Relaxed structures: Fm-3m Al(100) on P4/mbm Ta3B2(100)

5 cells of Al(100) on 2 of Ta3B2(100), with [031] along [010]; the film is strained by +4.3% and −1.9% in the plane and −0.9% along its normal. The learned potential PET-MAD placed the film on the substrate, for up to three pairs of terminations. DFT then relaxed up to 6 Å on each side of the interface, with the rest of the substrate held and the rest of the film rigid, and the same atoms of each slab alone.

The interface (Al30B16Ta24), relaxed in r2SCAN+rVV10:
70
Lattice="0 6.1691 0 -6.5604 0 0 0 0 35.84" pbc="T T F"
B -3.283 2.486 6.636
B -0.003 2.486 6.636
Ta -4.923 4.103 6.837
Ta -1.643 4.103 6.837
Ta -4.922 1.071 7.599
Ta -1.642 1.071 7.599
B -3.282 5.458 8.111
B -0.002 5.458 8.111
Ta -3.28 3.09 8.809
Ta 0 3.09 8.809
B -3.282 0.67 9.383
B -0.002 0.67 9.383
Ta -4.921 5.093 9.867
Ta -1.641 5.093 9.867
Ta -4.921 1.975 10.745
Ta -1.641 1.975 10.745
B -3.28 3.758 11.189
B 0 3.758 11.189
Ta -3.28 0 11.842
Ta 0 0 11.842
B -3.28 2.415 12.512
B 0 2.415 12.512
Ta -4.918 4.174 12.936
Ta -1.64 4.174 12.935
Ta -4.918 1.085 13.825
Ta -1.641 1.083 13.827
B 0 5.492 14.247
B -3.279 5.496 14.252
Ta -3.273 3.065 14.937
Ta -0.002 3.061 14.92
B -3.276 0.678 15.64
B 0 0.673 15.608
Ta -4.908 5.103 15.985
Ta -1.651 5.098 15.992
Ta -4.917 1.959 16.89
Ta -1.64 1.951 16.923
B -3.262 3.831 17.242
B -0.007 3.812 17.156
Ta -0.006 6.111 18.019
Ta -3.334 6.095 18.228
Al -4.997 4.167 18.643
Al -1.525 4.153 18.73
Al -3.276 2.4 19.156
Al -6.336 2.161 19.284
Al -1.532 0.388 20.194
Al -5.617 5.872 20.574
Al -3.13 4.69 20.962
Al -3.777 1.222 21.429
Al -1.398 2.707 21.365
Al -5.352 3.385 21.412
Al -1.921 0.504 23.141
Al -4.591 5.477 23.195
Al -5.971 1.69 23.276
Al -3.274 3.062 23.303
Al -0.595 4.311 23.253
Al -3.923 1.154 25.216
Al -1.299 2.388 25.216
Al -5.236 3.622 25.216
Al -2.611 4.856 25.216
Al -6.548 6.089 25.216
Al -1.957 0.538 27.208
Al -5.894 1.772 27.208
Al -3.269 3.006 27.208
Al -0.645 4.239 27.208
Al -4.582 5.473 27.208
Al -3.926 1.154 29.223
Al -1.302 2.388 29.223
Al -5.239 3.622 29.223
Al -2.614 4.856 29.223
Al -6.551 6.089 29.223

The strained slab of Fm-3m Al(100) alone (Al30), relaxed in r2SCAN+rVV10:
30
Lattice="0 6.1691 0 -6.5604 0 0 0 0 23.04" pbc="T T F"
Al -1.936 0.538 6.563
Al -5.872 1.772 6.563
Al -3.248 3.005 6.563
Al -0.624 4.239 6.563
Al -4.56 5.473 6.563
Al -3.903 1.155 8.551
Al -1.279 2.389 8.551
Al -5.215 3.623 8.551
Al -2.591 4.856 8.551
Al -6.528 6.09 8.551
Al -1.935 0.538 10.533
Al -5.871 1.772 10.533
Al -3.247 3.006 10.533
Al -0.623 4.24 10.533
Al -4.559 5.473 10.533
Al -3.902 1.155 12.522
Al -1.278 2.389 12.522
Al -5.215 3.623 12.522
Al -2.59 4.857 12.522
Al -6.527 6.091 12.522
Al -1.937 0.539 14.514
Al -5.873 1.773 14.514
Al -3.248 3.007 14.514
Al -0.624 4.24 14.514
Al -4.561 5.474 14.514
Al -3.905 1.155 16.529
Al -1.281 2.389 16.529
Al -5.218 3.623 16.529
Al -2.593 4.857 16.529
Al -6.53 6.09 16.529

The interface (Al30B16Ta24), relaxed in r2SCAN+rVV10:
70
Lattice="0 6.1691 0 -6.5604 0 0 0 0 36" pbc="T T F"
Ta -4.922 0.912 6.506
Ta -1.642 0.912 6.506
B -3.281 5.575 6.98
B -0.001 5.575 6.98
Ta -3.281 3.094 7.294
Ta -0.001 3.094 7.294
B -3.283 0.746 8.175
B -0.002 0.746 8.175
Ta -4.92 5.08 8.571
Ta -1.64 5.08 8.571
Ta -4.92 2.004 9.41
Ta -1.64 2.004 9.41
B -3.281 3.754 9.844
B -0.001 3.754 9.844
Ta -3.28 0.01 10.533
Ta 0 0.01 10.533
B -3.28 2.416 11.177
B 0 2.416 11.177
Ta -4.92 4.179 11.61
Ta -1.64 4.179 11.61
Ta -4.92 1.094 12.506
Ta -1.64 1.094 12.506
B -6.559 5.5 12.945
B -3.279 5.499 12.945
Ta -6.559 3.091 13.588
Ta -3.278 3.091 13.587
B -6.558 0.664 14.278
B -3.278 0.665 14.274
Ta -4.919 5.089 14.701
Ta -1.636 5.087 14.704
Ta -4.917 1.988 15.563
Ta -1.634 1.987 15.567
B -6.554 3.801 15.991
B -3.277 3.795 15.984
Ta -3.272 0.011 16.722
Ta -0.001 0.021 16.733
B -6.551 2.48 17.236
B -3.278 2.479 17.225
Ta -4.905 4.114 17.725
Ta -1.641 4.101 17.73
Al -4.893 1.382 18.358
Al -1.666 1.427 18.385
Al -3.27 5.586 19.542
Al -0.092 5.735 19.558
Al -6.492 3.081 19.692
Al -3.319 2.958 19.885
Al -2.751 0.852 21.617
Al -1.497 4.34 21.565
Al -5.127 5.347 21.646
Al -0.033 1.57 21.724
Al -5.929 3.603 23.547
Al -4.606 1.184 23.564
Al -1.972 2.433 23.614
Al -3.321 4.847 23.597
Al -0.734 6.038 23.64
Al -2.653 0.536 25.582
Al -0.029 1.769 25.582
Al -3.965 3.003 25.582
Al -1.341 4.237 25.582
Al -5.277 5.471 25.582
Al -4.623 1.153 27.574
Al -1.999 2.387 27.574
Al -5.935 3.621 27.574
Al -3.311 4.854 27.574
Al -0.687 6.088 27.574
Al -2.656 0.535 29.589
Al -0.032 1.769 29.589
Al -3.968 3.003 29.589
Al -1.344 4.237 29.589
Al -5.28 5.471 29.589

The interface (Al30B16Ta24), relaxed in r2SCAN+rVV10:
70
Lattice="0 6.1691 0 -6.5604 0 0 0 0 36" pbc="T T F"
Ta -3.281 0.153 6.511
Ta -0.001 0.153 6.511
B -3.283 2.331 7.353
B -0.002 2.331 7.353
Ta -4.923 4.154 7.558
Ta -1.642 4.154 7.558
Ta -4.921 1.045 8.48
Ta -1.641 1.045 8.48
B -3.281 5.463 8.827
B -0.001 5.463 8.827
Ta -3.28 3.098 9.547
Ta 0 3.098 9.547
B -3.281 0.662 10.236
B -0.001 0.662 10.236
Ta -4.921 5.074 10.64
Ta -1.641 5.074 10.64
Ta -4.921 1.992 11.544
Ta -1.641 1.992 11.544
B -3.28 3.754 11.958
B 0 3.754 11.958
Ta -3.28 0 12.628
Ta 0 0 12.628
B -3.281 2.419 13.305
B 0 2.416 13.294
Ta -4.919 4.184 13.724
Ta -1.643 4.182 13.725
Ta -4.919 1.096 14.612
Ta -1.641 1.094 14.614
B 0 5.505 15.043
B -3.281 5.5 15.061
Ta -3.281 3.09 15.738
Ta -0.002 3.086 15.7
B -6.559 0.687 16.354
B -3.281 0.698 16.372
Ta -4.936 5.13 16.78
Ta -1.627 5.124 16.783
Ta -4.94 1.992 17.672
Ta -1.615 1.974 17.687
B -6.543 3.766 17.94
B -3.275 3.798 18.037
Al -3.263 6.082 18.728
Al -0.021 0.092 18.835
Al -1.463 4.042 19.484
Al -5.02 4.191 19.522
Al -3.329 2.209 19.881
Al -1.271 1.412 21.368
Al -4.04 0.112 21.491
Al -0.09 5.105 21.539
Al -5.357 2.603 21.627
Al -2.716 3.943 21.767
Al -5.968 0.773 23.53
Al -3.368 2.002 23.527
Al -0.759 3.235 23.539
Al -2.005 5.804 23.518
Al -4.711 4.49 23.553
Al -4.027 0.177 25.512
Al -1.403 1.41 25.512
Al -5.339 2.644 25.512
Al -2.715 3.878 25.512
Al -0.091 5.112 25.512
Al -5.997 0.794 27.504
Al -3.373 2.028 27.504
Al -0.749 3.262 27.504
Al -4.685 4.495 27.504
Al -2.061 5.729 27.504
Al -4.03 0.176 29.519
Al -1.406 1.41 29.519
Al -5.342 2.644 29.519
Al -2.718 3.878 29.519
Al -0.094 5.112 29.519
